Relaxed surfaces of OGaIn34Bi33 (P1)

Miller indices refer to the conventional cell with roughly a = 20.1 Å, b = 20.1 Å, c = 5.3 Å, alpha = 90.0°, beta = 89.9°, gamma = 89.7°. A slab's termination, or an adsorbate's site, needn't be the most stable one. Unless it was free, the lattice is the bulk crystal's, which may come from another functional.

A (001) slab (66 Bi, 2 Ga, 68 In and 2 O atoms), relaxed in RPBE with the first 86 atoms held:
138
Lattice="20.1049 0 0 0.1258 20.166 0 0 0 23.998" pbc="T T F"
Ga 0.132 20.137 5.51
Bi 4.762 1.238 6.232
Bi 9.488 2.342 6.235
Bi 18.976 4.748 6.232
Bi 3.679 6.062 6.18
Bi 8.38 7.124 6.223
Bi 13.071 8.261 6.232
Bi 17.788 9.421 6.232
Bi 2.419 10.703 6.214
Bi 7.143 11.898 6.223
Bi 11.854 13.029 6.225
Bi 16.574 14.125 6.199
Bi 1.212 15.4 6.205
Bi 10.713 17.796 6.219
Bi 15.458 18.901 6.199
Bi 14.306 3.464 6.279
Bi 5.895 16.675 6.271
O 0.64 1.013 6.956
In 1.306 5.432 8.042
In 17.893 19.341 8.032
In 11.881 2.915 8.102
In 4.228 3.688 8.064
In 8.937 4.734 8.109
In 13.665 5.883 8.121
In 6.023 6.582 8.145
In 3.057 8.369 8.141
In 15.42 8.836 8.139
In 7.779 9.513 8.085
In 20.163 10.056 8.095
In 12.45 10.643 8.105
In 4.787 11.319 8.115
In 17.169 11.777 8.131
In 9.499 12.475 8.147
In 1.825 13.034 8.129
In 14.215 13.581 8.132
In 6.544 14.28 8.111
In 18.94 14.716 8.077
In 11.271 15.414 8.101
In 15.987 16.497 8.081
In 8.333 17.237 8.106
In 0.467 17.714 8.075
In 13.081 18.36 8.117
In 2.476 0.803 8.189
In 14.876 1.09 8.169
In 7.118 1.784 8.151
In 19.673 2.53 8.183
In 16.64 4.093 8.204
In 18.379 7.089 8.172
In 10.72 7.675 8.154
In 3.529 16.063 8.159
In 5.373 19.022 8.207
In 10.172 20.152 8.165
Bi 17.434 1.545 10.105
Bi 0.671 7.723 10.144
Bi 19.553 12.388 10.148
Bi 8.896 14.877 10.147
Bi 13.615 15.967 10.148
Bi 2.74 18.524 10.104
Bi 12.482 0.589 10.163
Bi 1.929 3.178 10.162
Bi 6.593 4.175 10.15
Bi 11.315 5.274 10.154
Bi 16.003 6.472 10.186
Bi 5.438 8.979 10.156
Bi 10.105 10.085 10.156
Bi 14.797 11.209 10.162
Bi 4.183 13.705 10.151
Bi 18.271 16.947 10.176
Bi 7.779 19.572 10.184
Ga 20.064 19.874 11.312
Bi 3.688 6.053 11.429
Bi 7.173 11.923 11.441
Bi 11.857 13.045 11.445
Bi 16.596 14.185 11.404
Bi 1.224 15.37 11.433
Bi 15.449 18.908 11.424
Bi 4.742 1.22 11.495
Bi 9.498 2.359 11.463
Bi 14.292 3.495 11.477
Bi 18.982 4.737 11.497
Bi 8.39 7.123 11.452
Bi 13.066 8.281 11.453
Bi 17.79 9.438 11.467
Bi 2.431 10.709 11.457
Bi 5.927 16.676 11.481
Bi 10.726 17.814 11.457
O 0.646 1.072 12.394
In 1.302 5.441 13.435
In 0.537 17.695 13.416
In 17.832 19.383 13.405
In 10.056 -0.002 13.515
In 14.837 1.106 13.476
In 7.114 1.79 13.504
In 11.886 2.935 13.473
In 4.244 3.68 13.455
In 16.606 4.09 13.522
In 8.932 4.736 13.481
In 13.657 5.889 13.465
In 6.033 6.59 13.508
In 18.39 7.088 13.528
In 10.719 7.697 13.507
In 3.052 8.372 13.512
In 15.415 8.854 13.503
In 7.773 9.526 13.456
In 0.067 10.049 13.469
In 12.47 10.664 13.47
In 4.812 11.329 13.48
In 17.21 11.8 13.478
In 9.515 12.467 13.504
In 1.825 13.038 13.51
In 14.21 13.615 13.475
In 6.546 14.289 13.47
In 18.964 14.724 13.477
In 11.266 15.422 13.467
In 3.553 16.044 13.47
In 15.974 16.523 13.486
In 8.346 17.223 13.477
In 13.103 18.358 13.499
In 5.391 18.993 13.538
In 2.471 0.802 13.621
In 19.669 2.551 13.64
Bi 17.326 1.609 15.301
Bi 2.848 18.472 15.301
Bi 12.47 0.577 15.39
Bi 6.569 4.187 15.394
Bi 11.3 5.302 15.376
Bi 16.01 6.473 15.397
Bi 0.674 7.717 15.395
Bi 5.421 8.969 15.388
Bi 10.123 10.084 15.382
Bi 14.838 11.251 15.373
Bi 19.575 12.389 15.392
Bi 4.18 13.709 15.382
Bi 8.9 14.839 15.376
Bi 13.614 15.974 15.392
Bi 18.32 17.03 15.395
Bi 7.793 19.58 15.403
Bi 1.926 3.162 15.482

A (001) slab with H added as an adsorbate (66 Bi, 2 Ga, 1 H, 68 In and 2 O atoms), relaxed in RPBE with the first 86 atoms held:
139
Lattice="20.1049 0 0 0.1258 20.166 0 0 0 23.998" pbc="T T F"
Bi 1.923 3.154 6.023
Bi 12.473 0.579 6.108
Bi 6.569 4.187 6.104
Bi 11.3 5.303 6.122
Bi 16.009 6.474 6.101
Bi 0.674 7.717 6.102
Bi 5.421 8.969 6.11
Bi 10.122 10.084 6.117
Bi 14.837 11.252 6.124
Bi 19.575 12.389 6.106
Bi 4.18 13.71 6.116
Bi 8.901 14.839 6.122
Bi 13.614 15.974 6.106
Bi 18.319 17.029 6.104
Bi 7.795 19.581 6.094
Bi 17.335 1.609 6.204
Bi 2.848 18.474 6.199
In 2.473 0.799 7.887
In 19.674 2.545 7.875
In 10.058 -0.001 7.983
In 14.84 1.107 8.022
In 7.115 1.791 7.994
In 11.887 2.936 8.025
In 4.245 3.68 8.043
In 16.607 4.092 7.977
In 8.932 4.736 8.017
In 13.658 5.889 8.033
In 6.033 6.59 7.991
In 18.39 7.089 7.969
In 10.719 7.697 7.991
In 3.052 8.373 7.987
In 15.415 8.855 7.995
In 7.773 9.526 8.042
In 0.067 10.049 8.029
In 12.47 10.664 8.028
In 4.812 11.33 8.018
In 17.21 11.8 8.019
In 9.515 12.468 7.994
In 1.825 13.039 7.988
In 14.21 13.615 8.022
In 6.546 14.289 8.028
In 18.964 14.723 8.021
In 11.267 15.423 8.031
In 3.553 16.045 8.028
In 15.974 16.523 8.013
In 8.347 17.223 8.021
In 13.104 18.359 7.998
In 5.394 18.993 7.96
In 1.302 5.441 8.062
In 0.537 17.694 8.082
In 17.832 19.381 8.095
O 0.658 1.073 9.135
Bi 4.742 1.22 10.003
Bi 9.498 2.359 10.035
Bi 14.292 3.495 10.021
Bi 18.982 4.737 10.001
Bi 8.39 7.123 10.046
Bi 13.066 8.281 10.045
Bi 17.79 9.438 10.031
Bi 2.431 10.709 10.041
Bi 5.927 16.676 10.017
Bi 10.726 17.814 10.041
Bi 3.688 6.053 10.069
Bi 7.173 11.923 10.057
Bi 11.857 13.045 10.053
Bi 16.596 14.185 10.094
Bi 1.224 15.37 10.065
Bi 15.449 18.908 10.074
Ga 20.064 19.874 10.186
Bi 12.482 0.589 11.335
Bi 1.929 3.178 11.336
Bi 6.593 4.175 11.348
Bi 11.315 5.274 11.344
Bi 16.003 6.472 11.312
Bi 5.438 8.979 11.342
Bi 10.105 10.085 11.342
Bi 14.797 11.209 11.336
Bi 4.183 13.705 11.347
Bi 13.615 15.967 11.35
Bi 18.271 16.947 11.322
Bi 7.779 19.572 11.314
Bi 17.434 1.545 11.393
Bi 0.671 7.723 11.354
Bi 19.553 12.388 11.35
Bi 8.896 14.877 11.351
Bi 2.74 18.524 11.394
In 2.468 0.796 13.302
In 14.853 1.109 13.336
In 19.665 2.537 13.3
In 16.644 4.099 13.301
In 18.382 7.083 13.331
In 10.718 7.675 13.345
In 9.506 12.474 13.35
In 3.552 16.052 13.346
In 0.497 17.554 13.307
In 5.374 19.03 13.296
In 17.739 19.289 13.337
In 10.165 20.162 13.336
In 7.106 1.785 13.354
In 11.873 2.921 13.399
In 4.226 3.686 13.434
In 8.933 4.736 13.387
In 13.662 5.886 13.373
In 6.023 6.582 13.352
In 3.06 8.364 13.357
In 15.42 8.831 13.364
In 7.778 9.514 13.413
In 0.064 10.055 13.404
In 12.45 10.637 13.399
In 4.797 11.317 13.386
In 17.163 11.76 13.364
In 1.834 13.017 13.369
In 14.207 13.566 13.361
In 6.551 14.28 13.391
In 18.925 14.675 13.438
In 11.272 15.416 13.4
In 15.961 16.46 13.432
In 8.332 17.239 13.39
In 13.065 18.363 13.375
In 1.309 5.431 13.456
O 0.615 0.996 14.495
Ga 19.925 19.66 15.127
Bi 14.309 3.475 15.227
Bi 5.897 16.683 15.234
Bi 4.743 1.239 15.271
Bi 9.481 2.349 15.267
Bi 18.985 4.743 15.271
Bi 3.681 6.058 15.319
Bi 8.378 7.127 15.276
Bi 13.068 8.256 15.272
Bi 17.794 9.419 15.27
Bi 2.43 10.693 15.285
Bi 7.154 11.903 15.278
Bi 11.856 13.031 15.277
Bi 16.565 14.104 15.314
Bi 1.223 15.349 15.295
Bi 10.705 17.801 15.278
Bi 15.417 18.888 15.297
H 19.878 19.523 16.706

A (001) slab (66 Bi, 2 Ga, 68 In and 2 O atoms), relaxed in RPBE with the first 86 atoms held:
138
Lattice="20.1049 0 0 0.1258 20.166 0 0 0 23.998" pbc="T T F"
Bi 1.923 3.154 6.023
Bi 12.473 0.579 6.108
Bi 6.569 4.187 6.104
Bi 11.3 5.303 6.122
Bi 16.009 6.474 6.101
Bi 0.674 7.717 6.102
Bi 5.421 8.969 6.11
Bi 10.122 10.084 6.117
Bi 14.837 11.252 6.124
Bi 19.575 12.389 6.106
Bi 4.18 13.71 6.116
Bi 8.901 14.839 6.122
Bi 13.614 15.974 6.106
Bi 18.319 17.029 6.104
Bi 7.795 19.581 6.094
Bi 17.335 1.609 6.204
Bi 2.848 18.474 6.199
In 2.473 0.799 7.887
In 19.674 2.545 7.875
In 10.058 -0.001 7.983
In 14.84 1.107 8.022
In 7.115 1.791 7.994
In 11.887 2.936 8.025
In 4.245 3.68 8.043
In 16.607 4.092 7.977
In 8.932 4.736 8.017
In 13.658 5.889 8.033
In 6.033 6.59 7.991
In 18.39 7.089 7.969
In 10.719 7.697 7.991
In 3.052 8.373 7.987
In 15.415 8.855 7.995
In 7.773 9.526 8.042
In 0.067 10.049 8.029
In 12.47 10.664 8.028
In 4.812 11.33 8.018
In 17.21 11.8 8.019
In 9.515 12.468 7.994
In 1.825 13.039 7.988
In 14.21 13.615 8.022
In 6.546 14.289 8.028
In 18.964 14.723 8.021
In 11.267 15.423 8.031
In 3.553 16.045 8.028
In 15.974 16.523 8.013
In 8.347 17.223 8.021
In 13.104 18.359 7.998
In 5.394 18.993 7.96
In 1.302 5.441 8.062
In 0.537 17.694 8.082
In 17.832 19.381 8.095
O 0.658 1.073 9.135
Bi 4.742 1.22 10.003
Bi 9.498 2.359 10.035
Bi 14.292 3.495 10.021
Bi 18.982 4.737 10.001
Bi 8.39 7.123 10.046
Bi 13.066 8.281 10.045
Bi 17.79 9.438 10.031
Bi 2.431 10.709 10.041
Bi 5.927 16.676 10.017
Bi 10.726 17.814 10.041
Bi 3.688 6.053 10.069
Bi 7.173 11.923 10.057
Bi 11.857 13.045 10.053
Bi 16.596 14.185 10.094
Bi 1.224 15.37 10.065
Bi 15.449 18.908 10.074
Ga 20.064 19.874 10.186
Bi 12.482 0.589 11.335
Bi 1.929 3.178 11.336
Bi 6.593 4.175 11.348
Bi 11.315 5.274 11.344
Bi 16.003 6.472 11.312
Bi 5.438 8.979 11.342
Bi 10.105 10.085 11.342
Bi 14.797 11.209 11.336
Bi 4.183 13.705 11.347
Bi 13.615 15.967 11.35
Bi 18.271 16.947 11.322
Bi 7.779 19.572 11.314
Bi 17.434 1.545 11.393
Bi 0.671 7.723 11.354
Bi 19.553 12.388 11.35
Bi 8.896 14.877 11.351
Bi 2.74 18.524 11.394
In 2.484 0.797 13.285
In 14.829 1.128 13.338
In 19.66 2.546 13.286
In 16.627 4.1 13.309
In 18.383 7.08 13.329
In 10.714 7.672 13.347
In 9.502 12.469 13.349
In 1.841 12.991 13.348
In 0.553 17.431 13.282
In 5.381 19.015 13.302
In 17.61 19.282 13.316
In 10.161 20.159 13.334
In 7.107 1.785 13.352
In 11.865 2.923 13.396
In 4.228 3.687 13.433
In 8.929 4.737 13.39
In 13.656 5.886 13.373
In 6.022 6.582 13.355
In 3.062 8.359 13.359
In 15.415 8.825 13.364
In 7.78 9.512 13.414
In 20.165 10.049 13.405
In 12.447 10.63 13.399
In 4.796 11.313 13.386
In 17.158 11.742 13.362
In 14.193 13.553 13.36
In 6.559 14.27 13.39
In 11.269 15.409 13.402
In 3.582 16.037 13.351
In 15.94 16.427 13.449
In 8.331 17.234 13.387
In 13.04 18.358 13.358
In 1.309 5.433 13.454
In 18.901 14.641 13.453
O 0.602 0.969 14.477
Bi 14.291 3.483 15.237
Bi 5.911 16.669 15.244
Ga 19.945 19.671 15.205
Bi 4.743 1.232 15.267
Bi 9.482 2.346 15.267
Bi 18.98 4.735 15.267
Bi 3.679 6.052 15.321
Bi 8.377 7.126 15.28
Bi 13.066 8.253 15.274
Bi 17.791 9.407 15.271
Bi 2.429 10.681 15.285
Bi 7.148 11.898 15.281
Bi 11.848 13.022 15.28
Bi 16.545 14.074 15.325
Bi 1.239 15.287 15.301
Bi 10.693 17.796 15.278
Bi 15.358 18.875 15.304

A (001) slab with OH added as an adsorbate (66 Bi, 2 Ga, 1 H, 68 In and 3 O atoms), relaxed in RPBE with the first 86 atoms held:
140
Lattice="20.1049 0 0 0.1258 20.166 0 0 0 23.998" pbc="T T F"
Bi 1.923 3.154 6.023
Bi 12.473 0.579 6.108
Bi 6.569 4.187 6.104
Bi 11.3 5.303 6.122
Bi 16.009 6.474 6.101
Bi 0.674 7.717 6.102
Bi 5.421 8.969 6.11
Bi 10.122 10.084 6.117
Bi 14.837 11.252 6.124
Bi 19.575 12.389 6.106
Bi 4.18 13.71 6.116
Bi 8.901 14.839 6.122
Bi 13.614 15.974 6.106
Bi 18.319 17.029 6.104
Bi 7.795 19.581 6.094
Bi 17.335 1.609 6.204
Bi 2.848 18.474 6.199
In 2.473 0.799 7.887
In 19.674 2.545 7.875
In 10.058 -0.001 7.983
In 14.84 1.107 8.022
In 7.115 1.791 7.994
In 11.887 2.936 8.025
In 4.245 3.68 8.043
In 16.607 4.092 7.977
In 8.932 4.736 8.017
In 13.658 5.889 8.033
In 6.033 6.59 7.991
In 18.39 7.089 7.969
In 10.719 7.697 7.991
In 3.052 8.373 7.987
In 15.415 8.855 7.995
In 7.773 9.526 8.042
In 0.067 10.049 8.029
In 12.47 10.664 8.028
In 4.812 11.33 8.018
In 17.21 11.8 8.019
In 9.515 12.468 7.994
In 1.825 13.039 7.988
In 14.21 13.615 8.022
In 6.546 14.289 8.028
In 18.964 14.723 8.021
In 11.267 15.423 8.031
In 3.553 16.045 8.028
In 15.974 16.523 8.013
In 8.347 17.223 8.021
In 13.104 18.359 7.998
In 5.394 18.993 7.96
In 1.302 5.441 8.062
In 0.537 17.694 8.082
In 17.832 19.381 8.095
O 0.658 1.073 9.135
Bi 4.742 1.22 10.003
Bi 9.498 2.359 10.035
Bi 14.292 3.495 10.021
Bi 18.982 4.737 10.001
Bi 8.39 7.123 10.046
Bi 13.066 8.281 10.045
Bi 17.79 9.438 10.031
Bi 2.431 10.709 10.041
Bi 5.927 16.676 10.017
Bi 10.726 17.814 10.041
Bi 3.688 6.053 10.069
Bi 7.173 11.923 10.057
Bi 11.857 13.045 10.053
Bi 16.596 14.185 10.094
Bi 1.224 15.37 10.065
Bi 15.449 18.908 10.074
Ga 20.064 19.874 10.186
Bi 12.482 0.589 11.335
Bi 1.929 3.178 11.336
Bi 6.593 4.175 11.348
Bi 11.315 5.274 11.344
Bi 16.003 6.472 11.312
Bi 5.438 8.979 11.342
Bi 10.105 10.085 11.342
Bi 14.797 11.209 11.336
Bi 4.183 13.705 11.347
Bi 13.615 15.967 11.35
Bi 18.271 16.947 11.322
Bi 7.779 19.572 11.314
Bi 17.434 1.545 11.393
Bi 0.671 7.723 11.354
Bi 19.553 12.388 11.35
Bi 8.896 14.877 11.351
Bi 2.74 18.524 11.394
In 2.474 0.805 13.302
In 14.842 1.118 13.344
In 19.668 2.55 13.299
In 16.641 4.099 13.302
In 18.382 7.086 13.329
In 10.717 7.675 13.346
In 9.504 12.474 13.35
In 0.508 17.502 13.286
In 5.373 19.029 13.296
In 17.677 19.271 13.302
In 10.167 20.16 13.335
In 7.109 1.785 13.352
In 11.871 2.923 13.399
In 4.228 3.689 13.433
In 8.932 4.737 13.388
In 13.66 5.888 13.372
In 6.023 6.583 13.352
In 3.06 8.366 13.358
In 15.419 8.83 13.366
In 7.778 9.514 13.413
In 0.064 10.056 13.403
In 12.449 10.636 13.4
In 4.795 11.319 13.385
In 17.161 11.752 13.364
In 1.832 13.021 13.367
In 14.201 13.559 13.361
In 6.553 14.279 13.391
In 18.912 14.659 13.447
In 11.272 15.417 13.4
In 3.564 16.047 13.353
In 15.951 16.439 13.442
In 8.335 17.239 13.389
In 13.069 18.363 13.375
In 1.31 5.434 13.456
O 0.63 1.026 14.501
Ga 19.912 19.658 15.037
Bi 14.305 3.483 15.231
Bi 5.907 16.684 15.238
Bi 4.749 1.241 15.271
Bi 9.482 2.348 15.267
Bi 18.982 4.751 15.27
Bi 3.682 6.06 15.319
Bi 8.378 7.127 15.276
Bi 13.067 8.256 15.273
Bi 17.795 9.416 15.27
Bi 2.43 10.695 15.284
Bi 7.152 11.902 15.279
Bi 11.851 13.031 15.278
Bi 16.555 14.087 15.322
Bi 1.222 15.339 15.298
Bi 10.706 17.801 15.278
Bi 15.411 18.881 15.3
O 19.814 19.502 16.866
H 0.055 0.079 17.28

A (001) slab with OH added as an adsorbate (66 Bi, 2 Ga, 1 H, 68 In and 3 O atoms), relaxed in RPBE with the first 86 atoms held:
140
Lattice="20.1049 0 0 0.1258 20.166 0 0 0 23.998" pbc="T T F"
Bi 1.923 3.154 6.023
Bi 12.473 0.579 6.108
Bi 6.569 4.187 6.104
Bi 11.3 5.303 6.122
Bi 16.009 6.474 6.101
Bi 0.674 7.717 6.102
Bi 5.421 8.969 6.11
Bi 10.122 10.084 6.117
Bi 14.837 11.252 6.124
Bi 19.575 12.389 6.106
Bi 4.18 13.71 6.116
Bi 8.901 14.839 6.122
Bi 13.614 15.974 6.106
Bi 18.319 17.029 6.104
Bi 7.795 19.581 6.094
Bi 17.335 1.609 6.204
Bi 2.848 18.474 6.199
In 2.473 0.799 7.887
In 19.674 2.545 7.875
In 10.058 -0.001 7.983
In 14.84 1.107 8.022
In 7.115 1.791 7.994
In 11.887 2.936 8.025
In 4.245 3.68 8.043
In 16.607 4.092 7.977
In 8.932 4.736 8.017
In 13.658 5.889 8.033
In 6.033 6.59 7.991
In 18.39 7.089 7.969
In 10.719 7.697 7.991
In 3.052 8.373 7.987
In 15.415 8.855 7.995
In 7.773 9.526 8.042
In 0.067 10.049 8.029
In 12.47 10.664 8.028
In 4.812 11.33 8.018
In 17.21 11.8 8.019
In 9.515 12.468 7.994
In 1.825 13.039 7.988
In 14.21 13.615 8.022
In 6.546 14.289 8.028
In 18.964 14.723 8.021
In 11.267 15.423 8.031
In 3.553 16.045 8.028
In 15.974 16.523 8.013
In 8.347 17.223 8.021
In 13.104 18.359 7.998
In 5.394 18.993 7.96
In 1.302 5.441 8.062
In 0.537 17.694 8.082
In 17.832 19.381 8.095
O 0.658 1.073 9.135
Bi 4.742 1.22 10.003
Bi 9.498 2.359 10.035
Bi 14.292 3.495 10.021
Bi 18.982 4.737 10.001
Bi 8.39 7.123 10.046
Bi 13.066 8.281 10.045
Bi 17.79 9.438 10.031
Bi 2.431 10.709 10.041
Bi 5.927 16.676 10.017
Bi 10.726 17.814 10.041
Bi 3.688 6.053 10.069
Bi 7.173 11.923 10.057
Bi 11.857 13.045 10.053
Bi 16.596 14.185 10.094
Bi 1.224 15.37 10.065
Bi 15.449 18.908 10.074
Ga 20.064 19.874 10.186
Bi 12.482 0.589 11.335
Bi 1.929 3.178 11.336
Bi 6.593 4.175 11.348
Bi 11.315 5.274 11.344
Bi 16.003 6.472 11.312
Bi 5.438 8.979 11.342
Bi 10.105 10.085 11.342
Bi 14.797 11.209 11.336
Bi 4.183 13.705 11.347
Bi 13.615 15.967 11.35
Bi 18.271 16.947 11.322
Bi 7.779 19.572 11.314
Bi 17.434 1.545 11.393
Bi 0.671 7.723 11.354
Bi 19.553 12.388 11.35
Bi 8.896 14.877 11.351
Bi 2.74 18.524 11.394
In 2.481 0.811 13.306
In 14.819 1.16 13.348
In 7.114 1.786 13.345
In 19.673 2.543 13.31
In 16.633 4.104 13.308
In 18.384 7.085 13.323
In 10.717 7.677 13.347
In 9.497 12.472 13.349
In 1.835 13.021 13.346
In 0.532 17.483 13.283
In 5.384 19.025 13.304
In 17.631 19.28 13.288
In 10.168 20.164 13.338
In 11.86 2.929 13.401
In 4.228 3.688 13.43
In 8.93 4.741 13.389
In 13.655 5.901 13.37
In 6.02 6.583 13.353
In 3.058 8.371 13.361
In 15.417 8.828 13.366
In 7.775 9.511 13.412
In 0.062 10.057 13.403
In 12.446 10.638 13.401
In 4.793 11.32 13.386
In 17.16 11.74 13.363
In 14.19 13.55 13.36
In 6.562 14.274 13.393
In 11.276 15.414 13.402
In 3.608 16.048 13.356
In 15.939 16.422 13.447
In 8.354 17.239 13.388
In 13.068 18.365 13.35
In 1.307 5.432 13.45
In 18.905 14.645 13.452
O 0.685 1.1 14.505
O 19.402 18.838 14.841
Bi 14.283 3.515 15.242
Bi 5.945 16.681 15.247
Bi 4.769 1.244 15.267
Bi 9.475 2.351 15.269
Bi 18.974 4.759 15.264
Bi 3.676 6.06 15.317
Bi 8.379 7.126 15.278
Bi 13.065 8.268 15.275
Bi 17.797 9.403 15.27
Bi 2.425 10.704 15.284
Bi 7.148 11.894 15.28
Bi 11.836 13.024 15.28
Bi 16.541 14.064 15.325
Bi 1.246 15.338 15.286
Bi 10.722 17.804 15.277
Bi 15.396 18.895 15.287
H 19.008 18.178 15.445
Ga 0.157 0.228 16.143

A (001) slab (66 Bi, 2 Ga, 68 In and 2 O atoms), relaxed in RPBE with the first 86 atoms held:
138
Lattice="20.1049 0 0 0.1258 20.166 0 0 0 23.998" pbc="T T F"
Bi 1.923 3.154 6.023
Bi 12.473 0.579 6.108
Bi 6.569 4.187 6.104
Bi 11.3 5.303 6.122
Bi 16.009 6.474 6.101
Bi 0.674 7.717 6.102
Bi 5.421 8.969 6.11
Bi 10.122 10.084 6.117
Bi 14.837 11.252 6.124
Bi 19.575 12.389 6.106
Bi 4.18 13.71 6.116
Bi 8.901 14.839 6.122
Bi 13.614 15.974 6.106
Bi 18.319 17.029 6.104
Bi 7.795 19.581 6.094
Bi 17.335 1.609 6.204
Bi 2.848 18.474 6.199
In 2.473 0.799 7.887
In 19.674 2.545 7.875
In 10.058 -0.001 7.983
In 14.84 1.107 8.022
In 7.115 1.791 7.994
In 11.887 2.936 8.025
In 4.245 3.68 8.043
In 16.607 4.092 7.977
In 8.932 4.736 8.017
In 13.658 5.889 8.033
In 6.033 6.59 7.991
In 18.39 7.089 7.969
In 10.719 7.697 7.991
In 3.052 8.373 7.987
In 15.415 8.855 7.995
In 7.773 9.526 8.042
In 0.067 10.049 8.029
In 12.47 10.664 8.028
In 4.812 11.33 8.018
In 17.21 11.8 8.019
In 9.515 12.468 7.994
In 1.825 13.039 7.988
In 14.21 13.615 8.022
In 6.546 14.289 8.028
In 18.964 14.723 8.021
In 11.267 15.423 8.031
In 3.553 16.045 8.028
In 15.974 16.523 8.013
In 8.347 17.223 8.021
In 13.104 18.359 7.998
In 5.394 18.993 7.96
In 1.302 5.441 8.062
In 0.537 17.694 8.082
In 17.832 19.381 8.095
O 0.658 1.073 9.135
Bi 4.742 1.22 10.003
Bi 9.498 2.359 10.035
Bi 14.292 3.495 10.021
Bi 18.982 4.737 10.001
Bi 8.39 7.123 10.046
Bi 13.066 8.281 10.045
Bi 17.79 9.438 10.031
Bi 2.431 10.709 10.041
Bi 5.927 16.676 10.017
Bi 10.726 17.814 10.041
Bi 3.688 6.053 10.069
Bi 7.173 11.923 10.057
Bi 11.857 13.045 10.053
Bi 16.596 14.185 10.094
Bi 1.224 15.37 10.065
Bi 15.449 18.908 10.074
Ga 20.064 19.874 10.186
Bi 12.482 0.589 11.335
Bi 1.929 3.178 11.336
Bi 6.593 4.175 11.348
Bi 11.315 5.274 11.344
Bi 16.003 6.472 11.312
Bi 5.438 8.979 11.342
Bi 10.105 10.085 11.342
Bi 14.797 11.209 11.336
Bi 4.183 13.705 11.347
Bi 13.615 15.967 11.35
Bi 18.271 16.947 11.322
Bi 7.779 19.572 11.314
Bi 17.434 1.545 11.393
Bi 0.671 7.723 11.354
Bi 19.553 12.388 11.35
Bi 8.896 14.877 11.351
Bi 2.74 18.524 11.394
In 0.609 17.256 13.198
In 17.418 19.248 13.218
In 2.513 0.814 13.271
In 19.66 2.586 13.268
In 16.626 4.103 13.311
In 18.382 7.079 13.329
In 10.712 7.672 13.347
In 9.504 12.465 13.349
In 1.848 12.967 13.344
In 5.383 19.016 13.304
In 10.156 20.163 13.339
In 14.788 1.157 13.355
In 7.105 1.786 13.352
In 11.849 2.932 13.401
In 4.234 3.697 13.436
In 8.926 4.739 13.39
In 13.653 5.892 13.367
In 6.026 6.586 13.354
In 3.065 8.358 13.356
In 15.412 8.821 13.369
In 7.78 9.51 13.414
In 0.061 10.045 13.407
In 12.445 10.624 13.403
In 4.804 11.31 13.39
In 17.152 11.723 13.362
In 14.18 13.536 13.358
In 6.571 14.262 13.396
In 11.267 15.405 13.404
In 3.62 16.016 13.366
In 8.331 17.233 13.38
In 13.017 18.353 13.351
In 1.317 5.442 13.459
In 18.88 14.602 13.469
In 15.916 16.386 13.463
O 0.592 0.958 14.437
Ga 19.868 19.564 14.591
Bi 14.287 3.502 15.248
Bi 4.746 1.237 15.273
Bi 9.472 2.348 15.273
Bi 18.981 4.744 15.272
Bi 3.686 6.058 15.325
Bi 8.378 7.126 15.282
Bi 13.062 8.25 15.279
Bi 17.793 9.401 15.276
Bi 2.435 10.668 15.287
Bi 7.155 11.893 15.287
Bi 11.843 13.02 15.285
Bi 16.532 14.05 15.34
Bi 1.252 15.234 15.309
Bi 5.925 16.675 15.254
Bi 10.682 17.793 15.279
Bi 15.308 18.86 15.31
